Relaxed structures: Pm-3m Cu3Au(100) on Pnma TiSi(001)

5 cells of Cu3Au(100) on 3 of TiSi(001), with [010] along [010]; the film is strained by +4.7% and −2.7% in the plane and −0.7% along its normal. The learned potential PET-MAD placed the film on the substrate, for up to three pairs of terminations. DFT then relaxed up to 6 Å on each side of the interface, with the rest of the substrate held and the rest of the film rigid, and the same atoms of each slab alone.

The interface (20 Au, 60 Cu, 30 Si and 30 Ti atoms), relaxed in r2SCAN+rVV10:
140
Lattice="3.6269 0 0 0 19.4995 0 0 0 40.32" pbc="T T F"
Si 2.719 0.216 7.424
Si 2.719 6.716 7.424
Si 2.719 13.215 7.424
Ti 0.904 1.908 7.522
Ti 0.904 8.408 7.522
Ti 0.904 14.907 7.522
Si 2.718 3.554 8.348
Si 2.718 10.054 8.348
Si 2.718 16.554 8.348
Ti 0.905 5.382 8.583
Ti 0.905 11.882 8.583
Ti 0.905 18.382 8.583
Ti 2.719 1.163 9.871
Si 0.906 2.981 9.906
Ti 2.719 7.663 9.871
Si 0.906 9.481 9.906
Ti 2.719 14.163 9.871
Si 0.906 15.981 9.906
Ti 2.72 4.403 11.031
Si 0.906 6.213 10.982
Ti 2.72 10.903 11.031
Si 0.906 12.713 10.982
Ti 2.72 17.403 11.031
Si 0.906 19.213 10.982
Ti 0.907 2.107 12.319
Ti 0.907 8.607 12.319
Ti 0.907 15.107 12.319
Si 2.72 0.286 12.402
Si 2.72 6.786 12.402
Si 2.72 13.286 12.402
Si 2.72 3.536 13.452
Ti 0.907 5.357 13.539
Si 2.72 10.036 13.452
Ti 0.907 11.853 13.534
Si 2.72 16.536 13.452
Ti 0.907 18.335 13.493
Ti 2.72 1.183 14.755
Ti 2.72 7.627 14.84
Ti 2.72 14.147 14.832
Si 0.907 2.99 14.888
Si 0.907 9.453 14.884
Si 0.907 15.963 14.922
Si 0.907 19.24 15.837
Si 0.907 12.73 15.949
Si 0.907 6.179 15.984
Ti 2.72 17.408 16.042
Ti 2.72 4.385 16.062
Ti 2.72 10.881 16.052
Si 2.72 0.321 17.192
Ti 0.907 8.553 17.248
Ti 0.907 2.183 17.281
Si 2.72 6.739 17.407
Si 2.72 13.254 17.435
Ti 0.907 15.148 17.379
Ti 0.907 11.581 18.339
Ti 0.907 18.435 18.365
Si 2.72 3.604 18.542
Si 2.72 9.766 18.497
Si 2.72 16.613 18.564
Ti 0.907 5.432 18.67
Cu 2.72 1.321 19.177
Cu 2.721 14.393 19.512
Cu 2.72 7.424 19.609
Cu 0.907 3.032 19.916
Cu 0.907 9.216 19.983
Cu 0.907 16.216 20.068
Cu 2.721 11.143 20.325
Cu 0.907 13.002 20.342
Cu 2.72 18.418 20.292
Cu 0.907 0.599 20.409
Au 2.72 4.939 21.105
Cu 0.907 6.868 21.472
Au 2.72 8.833 21.886
Au 2.72 1.185 22.037
Cu 0.907 10.844 22.045
Au 2.721 16.55 21.982
Au 2.721 12.877 22.116
Cu 0.907 14.728 22.118
Cu 0.907 18.492 22.137
Cu 0.907 3.141 22.248
Cu 0.907 5.162 23.557
Cu 2.721 6.891 23.637
Cu 0.907 8.816 23.741
Cu 0.907 1.082 23.828
Cu 2.72 3.135 23.84
Cu 2.721 10.774 23.797
Cu 0.907 16.685 23.826
Cu 2.72 18.638 23.82
Cu 0.907 12.723 23.868
Cu 2.721 14.75 23.884
Au 2.721 1.088 25.626
Cu 0.907 3.038 25.626
Au 2.721 4.988 25.626
Cu 0.907 6.938 25.626
Au 2.721 8.888 25.626
Cu 0.907 10.838 25.626
Au 2.721 12.788 25.626
Cu 0.907 14.738 25.626
Au 2.721 16.688 25.626
Cu 0.907 18.638 25.626
Cu 0.907 1.088 27.476
Cu 2.721 3.038 27.476
Cu 0.907 4.988 27.476
Cu 2.721 6.938 27.476
Cu 0.907 8.888 27.476
Cu 2.721 10.838 27.476
Cu 0.907 12.788 27.476
Cu 2.721 14.738 27.476
Cu 0.907 16.688 27.476
Cu 2.721 18.638 27.476
Au 2.72 1.088 29.306
Cu 0.907 3.037 29.314
Au 2.72 4.988 29.306
Cu 0.907 6.936 29.314
Au 2.72 8.887 29.306
Cu 0.907 10.836 29.314
Au 2.72 12.787 29.306
Cu 0.907 14.736 29.314
Au 2.72 16.687 29.306
Cu 0.907 18.636 29.314
Cu 2.722 3.036 31.143
Cu 2.722 6.936 31.143
Cu 2.722 10.836 31.143
Cu 2.722 14.736 31.143
Cu 2.722 18.635 31.143
Cu 0.906 1.084 31.162
Cu 0.906 4.984 31.162
Cu 0.906 8.883 31.162
Cu 0.906 12.783 31.162
Cu 0.906 16.683 31.162
Cu 0.906 3.034 32.858
Cu 0.906 6.934 32.858
Cu 0.906 10.834 32.858
Cu 0.906 14.733 32.858
Cu 0.906 18.633 32.858
Au 2.717 1.084 32.998
Au 2.717 4.984 32.998
Au 2.717 8.884 32.998
Au 2.717 12.784 32.998
Au 2.717 16.684 32.998

The strained slab of Pm-3m Cu3Au(100) alone (20 Au and 60 Cu atoms), relaxed in r2SCAN+rVV10:
80
Lattice="3.6269 0 0 0 19.4995 0 0 0 25.92" pbc="T T F"
Cu 0.905 1.112 6.527
Cu 0.906 5.01 6.526
Cu 0.906 8.909 6.525
Cu 0.907 12.813 6.526
Cu 0.905 16.715 6.525
Cu 2.718 3.066 6.575
Cu 2.72 6.966 6.574
Cu 2.72 10.867 6.575
Cu 2.72 14.767 6.576
Cu 2.717 18.665 6.573
Au 2.72 1.118 8.339
Cu 0.906 3.067 8.33
Au 2.72 5.018 8.339
Cu 0.906 6.967 8.329
Au 2.72 8.918 8.338
Cu 0.906 10.867 8.33
Au 2.721 12.819 8.339
Cu 0.906 14.768 8.329
Au 2.72 16.72 8.338
Cu 0.905 18.668 8.331
Cu 0.908 1.12 10.186
Cu 2.721 3.07 10.187
Cu 0.908 5.02 10.185
Cu 2.723 6.971 10.187
Cu 0.907 8.914 10.185
Cu 2.72 10.868 10.187
Cu 0.908 12.816 10.186
Cu 2.718 14.771 10.187
Cu 0.907 16.717 10.185
Cu 2.717 18.669 10.186
Au 2.722 1.122 12.023
Cu 0.909 3.072 12.023
Au 2.722 5.022 12.023
Cu 0.909 6.972 12.023
Au 2.722 8.922 12.023
Cu 0.909 10.872 12.023
Au 2.722 12.822 12.023
Cu 0.909 14.771 12.023
Au 2.722 16.721 12.023
Cu 0.909 18.671 12.023
Cu 0.909 1.122 13.874
Cu 2.722 3.072 13.874
Cu 0.909 5.022 13.874
Cu 2.722 6.972 13.874
Cu 0.909 8.922 13.874
Cu 2.722 10.872 13.874
Cu 0.909 12.822 13.874
Cu 2.722 14.771 13.874
Cu 0.909 16.721 13.874
Cu 2.722 18.671 13.874
Au 2.722 1.121 15.703
Cu 0.908 3.07 15.711
Au 2.722 5.021 15.703
Cu 0.908 6.97 15.711
Au 2.722 8.921 15.703
Cu 0.908 10.87 15.711
Au 2.722 12.821 15.703
Cu 0.908 14.77 15.711
Au 2.722 16.721 15.703
Cu 0.908 18.67 15.711
Cu 2.724 3.069 17.54
Cu 2.724 6.969 17.54
Cu 2.724 10.869 17.54
Cu 2.724 14.769 17.54
Cu 2.724 18.669 17.54
Cu 0.908 1.117 17.559
Cu 0.908 5.017 17.559
Cu 0.908 8.917 17.559
Cu 0.908 12.817 17.559
Cu 0.908 16.717 17.559
Cu 0.908 3.067 19.255
Cu 0.908 6.967 19.255
Cu 0.908 10.867 19.255
Cu 0.908 14.767 19.255
Cu 0.908 18.667 19.255
Au 2.719 1.118 19.395
Au 2.719 5.018 19.395
Au 2.719 8.917 19.395
Au 2.719 12.817 19.395
Au 2.719 16.717 19.395

The interface (20 Au, 60 Cu, 30 Si and 30 Ti atoms), relaxed in r2SCAN+rVV10:
140
Lattice="3.6269 0 0 0 19.4995 0 0 0 40.32" pbc="T T F"
Si 2.719 0.216 7.292
Si 2.719 6.716 7.292
Si 2.719 13.215 7.292
Ti 0.904 1.908 7.39
Ti 0.904 8.408 7.39
Ti 0.904 14.907 7.39
Si 2.718 3.554 8.217
Si 2.718 10.054 8.217
Si 2.718 16.554 8.217
Ti 0.905 5.382 8.452
Ti 0.905 11.882 8.452
Ti 0.905 18.382 8.452
Ti 2.719 1.163 9.74
Ti 2.719 7.663 9.74
Ti 2.719 14.163 9.74
Si 0.906 2.981 9.775
Si 0.906 9.481 9.775
Si 0.906 15.981 9.775
Ti 2.72 4.403 10.899
Si 0.906 6.213 10.851
Ti 2.72 10.903 10.899
Si 0.906 12.713 10.851
Ti 2.72 17.403 10.899
Si 0.906 19.213 10.851
Ti 0.907 2.107 12.187
Ti 0.907 8.607 12.187
Ti 0.907 15.107 12.187
Si 2.72 0.286 12.27
Si 2.72 6.786 12.27
Si 2.72 13.286 12.27
Si 2.72 3.536 13.32
Si 2.72 10.036 13.32
Si 2.72 16.536 13.32
Ti 0.907 5.359 13.387
Ti 0.907 11.858 13.424
Ti 0.907 18.331 13.378
Ti 2.72 1.172 14.638
Si 0.907 2.992 14.657
Ti 2.72 7.613 14.745
Ti 2.72 14.151 14.713
Si 0.907 9.449 14.804
Si 0.907 15.967 14.81
Si 0.907 19.238 15.749
Si 0.907 6.15 15.84
Ti 2.72 4.338 15.887
Si 0.907 12.757 15.852
Ti 2.72 17.419 15.913
Ti 2.72 10.896 15.969
Ti 0.907 2.086 16.893
Ti 0.907 8.517 17.23
Si 2.721 6.609 17.345
Ti 0.907 15.224 17.322
Si 2.721 0.477 17.365
Si 2.721 13.338 17.374
Si 2.72 3.043 18.225
Ti 0.907 18.54 18.21
Ti 0.907 4.907 18.266
Ti 0.907 11.692 18.268
Si 2.721 9.853 18.426
Si 2.721 16.79 18.439
Au 2.721 7.437 19.746
Cu 0.908 1.839 19.843
Au 2.721 14.923 19.964
Cu 0.908 9.429 20.055
Cu 0.908 16.958 20.24
Au 2.721 19.188 20.181
Au 2.721 11.46 20.344
Au 2.721 3.912 20.401
Cu 0.908 13.251 20.524
Cu 0.908 5.76 20.67
Cu 2.721 1.668 21.937
Cu 0.908 7.738 21.965
Cu 2.721 9.44 22.013
Cu 0.908 15.277 22.028
Cu 2.721 17.223 22.016
Cu 0.908 19.218 22.004
Cu 0.908 3.566 22.148
Cu 2.721 5.695 22.249
Cu 0.908 11.307 22.155
Cu 2.721 13.374 22.19
Cu 0.908 17.296 23.843
Cu 0.908 1.648 23.861
Au 2.721 3.595 23.927
Au 2.721 7.581 23.908
Cu 0.908 9.482 23.909
Au 2.721 11.413 23.945
Cu 0.908 13.375 23.948
Au 2.721 15.355 23.901
Au 2.721 19.233 23.872
Cu 0.908 5.598 23.954
Cu 2.721 1.683 25.744
Cu 0.908 3.634 25.744
Cu 2.721 5.583 25.744
Cu 0.908 7.533 25.744
Cu 2.721 9.483 25.744
Cu 0.908 11.433 25.744
Cu 2.721 13.383 25.744
Cu 0.908 15.333 25.744
Cu 2.721 17.283 25.744
Cu 0.908 19.233 25.744
Cu 0.908 1.683 27.595
Au 2.721 3.634 27.595
Cu 0.908 5.583 27.595
Au 2.721 7.533 27.595
Cu 0.908 9.483 27.595
Au 2.721 11.433 27.595
Cu 0.908 13.383 27.595
Au 2.721 15.333 27.595
Cu 0.908 17.283 27.595
Au 2.721 19.233 27.595
Cu 2.714 1.681 29.432
Cu 0.907 3.63 29.433
Cu 2.714 5.581 29.432
Cu 0.907 7.53 29.433
Cu 2.714 9.481 29.432
Cu 0.907 11.43 29.433
Cu 2.714 13.381 29.432
Cu 0.907 15.329 29.433
Cu 2.714 17.281 29.432
Cu 0.907 19.229 29.433
Cu 0.906 1.682 31.282
Au 2.72 3.632 31.282
Cu 0.906 5.582 31.282
Au 2.72 7.532 31.282
Cu 0.906 9.482 31.282
Au 2.72 11.432 31.282
Cu 0.906 13.382 31.282
Au 2.72 15.332 31.282
Cu 0.906 17.282 31.282
Au 2.72 19.232 31.282
Cu 2.719 1.679 33.041
Cu 2.719 5.579 33.041
Cu 2.719 9.479 33.041
Cu 2.719 13.378 33.041
Cu 2.719 17.278 33.041
Cu 0.905 3.626 33.092
Cu 0.905 7.526 33.092
Cu 0.905 11.426 33.092
Cu 0.905 15.326 33.092
Cu 0.905 19.226 33.092

The strained slab of Pm-3m Cu3Au(100) alone (20 Au and 60 Cu atoms), relaxed in r2SCAN+rVV10:
80
Lattice="3.6269 0 0 0 19.4995 0 0 0 25.92" pbc="T T F"
Au 2.721 3.651 6.526
Au 2.721 7.551 6.526
Au 2.721 11.451 6.526
Au 2.721 15.351 6.526
Au 2.721 19.25 6.526
Cu 0.908 1.702 6.664
Cu 0.908 5.602 6.664
Cu 0.908 9.502 6.664
Cu 0.908 13.402 6.664
Cu 0.908 17.301 6.664
Cu 2.721 1.703 8.38
Cu 0.909 3.653 8.361
Cu 2.721 5.603 8.38
Cu 0.909 7.553 8.361
Cu 2.721 9.503 8.38
Cu 0.909 11.453 8.361
Cu 2.721 13.403 8.38
Cu 0.909 15.353 8.361
Cu 2.721 17.302 8.38
Cu 0.909 19.253 8.361
Cu 0.91 1.704 10.21
Au 2.724 3.654 10.217
Cu 0.91 5.604 10.21
Au 2.724 7.554 10.217
Cu 0.91 9.504 10.21
Au 2.724 11.454 10.217
Cu 0.91 13.404 10.21
Au 2.724 15.354 10.217
Cu 0.91 17.303 10.21
Au 2.724 19.254 10.217
Cu 2.724 1.705 12.046
Cu 0.911 3.655 12.046
Cu 2.724 5.605 12.046
Cu 0.911 7.555 12.046
Cu 2.724 9.505 12.046
Cu 0.911 11.454 12.046
Cu 2.724 13.404 12.046
Cu 0.911 15.354 12.046
Cu 2.724 17.304 12.046
Cu 0.911 19.254 12.046
Cu 0.911 1.705 13.896
Au 2.724 3.655 13.896
Cu 0.911 5.605 13.896
Au 2.724 7.555 13.896
Cu 0.911 9.505 13.896
Au 2.724 11.454 13.896
Cu 0.911 13.404 13.896
Au 2.724 15.354 13.896
Cu 0.911 17.304 13.896
Au 2.724 19.254 13.896
Cu 2.717 1.703 15.733
Cu 0.91 3.651 15.735
Cu 2.717 5.603 15.733
Cu 0.91 7.551 15.735
Cu 2.717 9.502 15.733
Cu 0.91 11.451 15.735
Cu 2.717 13.402 15.733
Cu 0.91 15.351 15.735
Cu 2.717 17.302 15.733
Cu 0.91 19.25 15.735
Cu 0.909 1.703 17.584
Au 2.723 3.653 17.583
Cu 0.909 5.603 17.584
Au 2.723 7.553 17.583
Cu 0.909 9.503 17.584
Au 2.723 11.453 17.583
Cu 0.909 13.403 17.584
Au 2.723 15.353 17.583
Cu 0.909 17.303 17.584
Au 2.723 19.253 17.583
Cu 2.722 1.7 19.343
Cu 2.722 5.6 19.343
Cu 2.722 9.5 19.343
Cu 2.722 13.4 19.343
Cu 2.722 17.299 19.343
Cu 0.908 3.647 19.394
Cu 0.908 7.547 19.394
Cu 0.908 11.447 19.394
Cu 0.908 15.347 19.394
Cu 0.908 19.247 19.394
